Relaxed structures: Fm-3m PbF2(110) on Fm-3m Na2Te(110)

3 cells of PbF2(110) on 2 of Na2Te(110), with [1-1-2] along [001]; the film is strained by +0.1% and +0.1% in the plane and +0.0% along its normal. The learned potential PET-MAD placed the film on the substrate, for up to three pairs of terminations. DFT then relaxed up to 6 Å on each side of the interface, with the rest of the substrate held and the rest of the film rigid, and the same atoms of each slab alone.

The interface (54 F, 32 Na, 27 Pb and 16 Te atoms), relaxed in r2SCAN+rVV10:
129
Lattice="0 7.2235 0 -10.2155 0 0 0 0 50.4" pbc="T T F"
Te -7.651 3.611 6.696
Te -2.543 3.611 6.696
Na -10.206 1.986 6.758
Na -5.098 1.986 6.758
Na -10.206 5.235 6.763
Na -5.099 5.235 6.763
Te -5.109 0.002 9.137
Te -0.001 0.002 9.137
Na -7.66 1.823 9.204
Na -2.553 1.823 9.204
Na -7.663 5.4 9.201
Na -2.555 5.4 9.201
Na -5.108 1.806 11.745
Na 0 1.806 11.745
Te -7.662 3.612 11.745
Te -2.554 3.612 11.745
Na -5.108 5.418 11.745
Na 0 5.418 11.745
Te -5.108 0 14.298
Te 0 0 14.298
Na -7.662 1.806 14.298
Na -2.554 1.806 14.298
Na -7.662 5.418 14.298
Na -2.554 5.418 14.298
Na -5.108 1.806 16.852
Na 0 1.806 16.852
Te -7.662 3.612 16.852
Te -2.554 3.612 16.852
Na -5.108 5.418 16.852
Na 0 5.418 16.852
Te -5.108 0 19.406
Te 0 0 19.406
Na -7.662 1.806 19.406
Na -2.554 1.806 19.406
Na -7.662 5.418 19.406
Na -2.554 5.418 19.406
Te -7.672 3.581 21.947
Te -2.529 3.56 21.931
Na -5.134 5.354 21.9
Na -5.055 1.782 21.992
Na -10.158 5.408 22.003
Na -0.043 1.73 22.059
Na -2.513 5.444 24.204
Na -7.648 1.749 24.412
Te -5.081 7.156 24.524
Na -7.556 5.288 24.646
Te -10.176 7.178 24.828
Na -2.386 2.108 25.033
F -7.445 3.454 25.814
F -2.286 4.112 25.929
F -2.987 1.482 27.099
Pb -5.399 1.699 27.069
Pb -9.311 3.138 27.195
Pb -2.239 6.089 27.236
F -7.726 1.452 27.807
F -0.472 4.982 28.217
F -5.15 7.169 28.454
F -8.117 4.338 28.672
F -3.161 4.877 29.093
Pb -9.123 6.982 29.115
F -1.463 0.104 29.192
Pb -2.289 2.439 29.241
Pb -5.704 4.912 29.242
F -9.926 2.164 29.284
F -4.699 2.529 29.361
F -7.194 6.324 30.349
Pb -5.737 1.088 31.156
F -3.085 1.199 31.185
F -8.25 1.315 31.249
Pb -9.018 3.565 31.183
F -6.495 3.584 31.173
F -4.726 5.894 31.185
Pb -2.232 5.996 31.205
F -9.935 6.111 31.151
F -1.369 3.611 31.277
F -9.912 2.37 33.269
F -4.804 2.37 33.269
Pb -2.25 2.37 33.269
F -8.209 4.778 33.269
Pb -5.655 4.778 33.269
F -3.102 4.778 33.269
Pb -9.061 7.186 33.269
F -6.507 7.186 33.269
F -1.399 7.186 33.269
F -8.209 1.166 35.352
Pb -5.655 1.166 35.352
F -3.102 1.166 35.352
Pb -9.061 3.574 35.352
F -6.507 3.574 35.352
F -1.399 3.574 35.352
F -9.912 5.982 35.352
F -4.804 5.982 35.352
Pb -2.25 5.982 35.352
F -9.912 2.37 37.436
F -4.804 2.37 37.436
Pb -2.25 2.37 37.436
F -8.209 4.778 37.436
Pb -5.655 4.778 37.436
F -3.102 4.778 37.436
Pb -9.061 7.186 37.436
F -6.507 7.186 37.436
F -1.399 7.186 37.436
F -8.195 1.183 39.493
Pb -5.652 1.168 39.482
F -3.105 1.152 39.497
Pb -9.057 3.576 39.482
F -6.511 3.56 39.497
F -1.384 3.591 39.493
F -9.916 5.968 39.497
F -4.79 5.999 39.493
Pb -2.247 5.983 39.482
F -6.464 0.021 41.7
F -4.843 2.319 41.705
F -9.869 2.429 41.7
Pb -2.249 2.371 41.721
F -8.248 4.727 41.705
Pb -5.655 4.779 41.721
F -3.059 4.836 41.7
F -1.438 7.134 41.705
Pb -9.06 7.187 41.721
F -3.15 1.103 43.543
F -8.158 1.238 43.544
F -6.555 3.511 43.543
F -1.347 3.646 43.544
F -9.96 5.918 43.543
F -4.752 6.054 43.544
Pb -5.653 1.165 43.598
Pb -9.059 3.573 43.598
Pb -2.248 5.981 43.598

The strained slab of Fm-3m PbF2(110) alone (54 F and 27 Pb atoms), relaxed in r2SCAN+rVV10:
81
Lattice="0 7.2235 0 -10.2155 0 0 0 0 30.24" pbc="T T F"
Pb -5.672 1.123 6.899
Pb -9.084 3.527 6.906
Pb -2.269 5.931 6.905
F -3.167 1.046 6.961
F -8.183 1.19 6.965
F -6.581 3.46 6.954
F -1.37 3.594 6.961
F -9.983 5.864 6.967
F -4.776 6.005 6.952
F -4.87 2.267 8.781
Pb -2.273 2.321 8.771
F -9.894 2.38 8.779
F -8.27 4.674 8.783
Pb -5.676 4.729 8.764
F -3.086 4.784 8.781
Pb -9.085 7.139 8.773
F -1.463 7.082 8.781
F -6.486 7.195 8.775
F -8.218 1.13 10.993
Pb -5.675 1.116 11.002
F -3.127 1.1 10.991
Pb -9.078 3.519 11.003
F -6.533 3.508 10.987
F -1.405 3.54 10.993
F -9.942 5.912 10.989
F -4.817 5.949 10.988
Pb -2.274 5.929 11.002
F -9.932 2.322 13.041
F -4.824 2.322 13.041
Pb -2.27 2.322 13.041
F -8.229 4.73 13.041
Pb -5.675 4.73 13.041
F -3.122 4.73 13.041
Pb -9.081 7.138 13.041
F -6.527 7.138 13.041
F -1.419 7.138 13.041
F -8.229 1.119 15.125
Pb -5.675 1.119 15.125
F -3.122 1.119 15.125
Pb -9.081 3.526 15.125
F -6.527 3.526 15.125
F -1.419 3.526 15.125
F -9.932 5.934 15.125
F -4.824 5.934 15.125
Pb -2.27 5.934 15.125
F -9.932 2.322 17.208
F -4.824 2.322 17.208
Pb -2.27 2.322 17.208
F -8.229 4.73 17.208
Pb -5.675 4.73 17.208
F -3.122 4.73 17.208
Pb -9.081 7.138 17.208
F -6.527 7.138 17.208
F -1.419 7.138 17.208
F -8.215 1.136 19.266
Pb -5.672 1.12 19.255
F -3.125 1.105 19.27
Pb -9.078 3.528 19.255
F -6.531 3.513 19.27
F -1.405 3.543 19.266
F -9.936 5.921 19.27
Pb -2.267 5.936 19.255
F -4.81 5.951 19.266
F -4.863 2.271 21.478
Pb -2.269 2.324 21.493
F -9.889 2.381 21.472
F -8.268 4.679 21.478
Pb -5.675 4.731 21.493
F -3.079 4.789 21.472
Pb -9.08 7.139 21.493
F -1.458 7.087 21.478
F -6.484 7.197 21.472
F -3.17 1.055 23.316
F -8.178 1.19 23.316
F -6.575 3.463 23.316
F -1.367 3.598 23.316
F -9.98 5.871 23.316
F -4.772 6.006 23.316
Pb -5.673 1.118 23.371
Pb -9.079 3.526 23.371
Pb -2.268 5.934 23.371
